Relaxed surfaces of CaTa2N2 (R-3m)

Miller indices refer to the conventional cell with roughly a = 3.2 Å, c = 24.3 Å. A slab's termination, or an adsorbate's site, needn't be the most stable one. Unless it was free, the lattice is the bulk crystal's, which may come from another functional.

A (0001) slab (4 Ca, 8 N and 8 Ta atoms), relaxed in r2SCAN:
20
Lattice="3.1311 0 0 0 5.4233 0 0 0 30.8165" pbc="T T F"
Ca 0 5.349 7.656
N 1.566 0.839 9.118
N 0 3.662 9.258
Ta 0 1.842 10.212
Ta 1.566 4.501 10.321
Ta 1.566 2.711 12.628
Ta 0 0.008 12.651
N 1.566 0.908 13.806
N 0 3.61 13.788
Ca 0 1.808 15.404
Ca 1.566 4.519 15.413
N 1.566 2.717 17.029
N 0 5.419 17.01
Ta 1.566 0.896 18.165
Ta 0 3.616 18.188
Ta 0 1.826 20.495
Ta 1.566 4.485 20.605
N 1.566 2.665 21.559
N 0 0.065 21.698
Ca 1.566 0.978 23.16

A (0001) slab (2 Ca, 4 N and 4 Ta atoms), relaxed in r2SCAN with the first 4 atoms held:
10
Lattice="3.1311 0 0 -1.5656 2.7116 0 0 0 29.204" pbc="T T F"
Ta 0 0 12.632
N 1.566 0.904 13.796
Ca 0 1.808 15.408
N 0 0 17.021
Ca 0 0 7.561
N 1.566 0.904 9.071
Ta 0 1.808 10.274
Ta 1.566 0.904 18.143
Ta 0 1.808 20.652
N 0 0 21.479

A (01-15) slab (6 Ca, 12 N and 12 Ta atoms), relaxed in r2SCAN:
30
Lattice="3.1311 0 0 1.5656 9.0999 0 0 0 27.168" pbc="T T F"
Ca 1.566 3.787 7.479
N 3.132 1.806 7.647
N 3.132 5.684 7.608
Ta 1.566 7.001 7.75
Ta 1.566 0.524 8.021
Ta 3.132 5.612 9.912
N 1.566 0.534 10.033
N 1.566 4.203 9.991
Ca 3.131 2.429 10.054
Ta 1.565 8.128 10.288
Ta 1.567 4.308 12.23
Ca 1.566 1.025 12.408
N 3.131 2.856 12.403
N 1.565 8.273 12.408
Ta 3.13 6.81 12.613
Ta 3.132 2.982 14.555
N 1.566 1.519 14.76
N 3.131 6.937 14.765
Ca 1.565 8.767 14.76
Ta 1.564 5.484 14.938
Ta 1.566 1.664 16.88
N 3.131 0.158 17.135
Ca 3.131 7.363 17.114
N 1.565 5.589 17.177
Ta 3.131 4.181 17.256
Ta 3.131 0.168 19.147
Ta 1.565 2.791 19.418
N 3.131 7.986 19.521
N 3.131 4.108 19.56
Ca 1.565 6.005 19.689

A (01-18) slab (12 Ca, 24 N and 24 Ta atoms), relaxed in r2SCAN:
60
Lattice="6.2623 0 0 0 10.7084 0 0 0 27.0202" pbc="T T F"
Ca 0 0.483 7.235
N 1.498 2.056 7.934
N 4.764 2.056 7.934
Ta 3.131 3.155 8.281
Ta 0 3.326 8.317
N 3.131 6.983 9.041
N 0 6.99 9.091
Ta 1.563 5.691 9.164
Ta 4.699 5.691 9.164
Ca 1.582 8.912 9.341
Ca 4.68 8.912 9.341
N 0 10.684 9.73
N 3.131 10.679 9.909
Ta 1.583 1.358 10.067
Ta 4.679 1.358 10.067
Ta 0 3.729 11.037
Ta 3.131 3.724 11.026
N 1.567 5.251 11.13
N 4.695 5.251 11.13
Ca 0 7.111 11.544
Ca 3.131 7.108 11.543
N 1.563 8.857 11.849
N 4.699 8.857 11.849
Ta 0 10.29 12.018
Ta 3.131 10.283 12.041
Ta 1.563 1.919 12.995
Ta 4.7 1.919 12.995
N 0 3.401 13.129
N 3.131 3.4 13.115
Ca 1.567 5.215 13.51
Ca 4.695 5.215 13.51
N 0 7.03 13.891
N 3.131 7.03 13.906
Ta 1.563 8.512 14.025
Ta 4.7 8.512 14.025
Ta 0 0.141 15.002
Ta 3.131 0.147 14.979
N 1.563 1.574 15.171
N 4.699 1.574 15.171
Ca 0 3.319 15.476
Ca 3.131 3.323 15.477
N 1.567 5.179 15.89
N 4.695 5.179 15.89
Ta 0 6.702 15.984
Ta 3.131 6.706 15.994
Ta 1.583 9.073 16.953
Ta 4.679 9.073 16.953
N 3.131 10.459 17.111
N 0 10.454 17.291
Ca 1.582 1.519 17.679
Ca 4.68 1.519 17.679
N 0 3.44 17.929
Ta 1.563 4.74 17.856
Ta 4.699 4.74 17.856
N 3.131 3.447 17.979
Ta 0 7.104 18.703
Ta 3.131 7.276 18.739
N 1.498 8.375 19.086
N 4.764 8.375 19.086
Ca 0 9.947 19.785

A (01-12) slab (12 Ca, 24 N and 24 Ta atoms), relaxed in r2SCAN:
60
Lattice="6.2623 0 0 0 8.1025 0 0 0 30.8797" pbc="T T F"
Ca 0 7.772 7.211
N 1.5 6.155 7.994
N 4.762 6.155 7.994
Ta 3.131 5.178 8.666
Ta 0 5.074 8.771
Ta 1.56 2.556 9.235
Ta 4.702 2.556 9.235
N 0 1.199 9.294
N 3.131 1.322 9.58
Ca 1.586 7.606 10.016
Ca 4.676 7.606 10.016
N 3.131 5.78 10.598
N 0 5.774 10.661
Ta 1.584 4.393 11.321
Ta 4.678 4.393 11.321
Ta 0 1.878 11.746
Ta 3.131 1.872 11.731
N 1.563 0.556 12.254
N 4.699 0.556 12.254
Ca 0 6.899 12.769
Ca 3.131 6.906 12.772
N 1.561 5.136 13.325
N 4.701 5.136 13.325
Ta 0 3.796 13.927
Ta 3.131 3.798 13.931
Ta 1.566 1.277 14.33
Ta 4.697 1.277 14.33
N 0 8.055 14.911
N 3.131 8.051 14.91
Ca 1.566 6.287 15.44
Ca 4.696 6.287 15.44
N 0 4.52 15.968
N 3.131 4.524 15.97
Ta 1.566 3.196 16.55
Ta 4.697 3.196 16.55
Ta 3.131 0.674 16.949
Ta 0 0.676 16.953
N 1.561 7.439 17.555
N 4.701 7.439 17.555
Ca 0 5.676 18.11
Ca 3.131 5.669 18.108
N 1.563 3.917 18.626
N 4.699 3.917 18.626
Ta 0 2.595 19.134
Ta 3.131 2.6 19.149
Ta 1.584 0.079 19.559
Ta 4.678 0.079 19.559
N 0 6.801 20.219
N 3.131 6.795 20.282
Ca 1.586 4.969 20.864
Ca 4.676 4.969 20.864
N 3.131 3.15 21.299
Ta 1.56 1.917 21.645
Ta 4.702 1.917 21.645
N 0 3.273 21.586
Ta 0 7.501 22.109
Ta 3.131 7.397 22.213
N 1.5 6.42 22.885
N 4.762 6.42 22.885
Ca 0 4.803 23.669

A (0001) slab (6 Ca, 12 N and 12 Ta atoms), relaxed in r2SCAN with the first 15 atoms held:
30
Lattice="5.4233 0 0 2.7116 4.6967 0 0 0 30.8165" pbc="T T F"
Ta 0 0 12.632
Ta 2.712 1.566 12.632
Ta 5.423 3.131 12.632
N 3.616 0 13.796
N 0.904 1.566 13.796
N 3.616 3.131 13.796
Ca 1.808 0 15.408
Ca 4.519 1.566 15.408
Ca 1.808 3.131 15.408
N 0 0 17.021
N 2.712 1.566 17.021
N 5.423 3.131 17.021
Ta 3.616 0 18.185
Ta 0.904 1.566 18.185
Ta 3.616 3.131 18.185
Ca 0 0 7.636
Ca 2.712 1.566 7.636
N 3.644 0.049 9.138
N 0.932 1.517 9.137
N 3.559 3.131 9.137
Ta 4.541 1.603 10.278
Ta 7.187 3.131 10.278
Ta 4.541 4.659 10.278
Ta 1.755 0 20.576
Ta 4.546 1.611 20.576
Ta 1.834 3.085 20.576
N 5.35 0 21.586
N 2.748 1.502 21.586
N 5.46 3.194 21.586
Ca 6.327 4.696 23.145
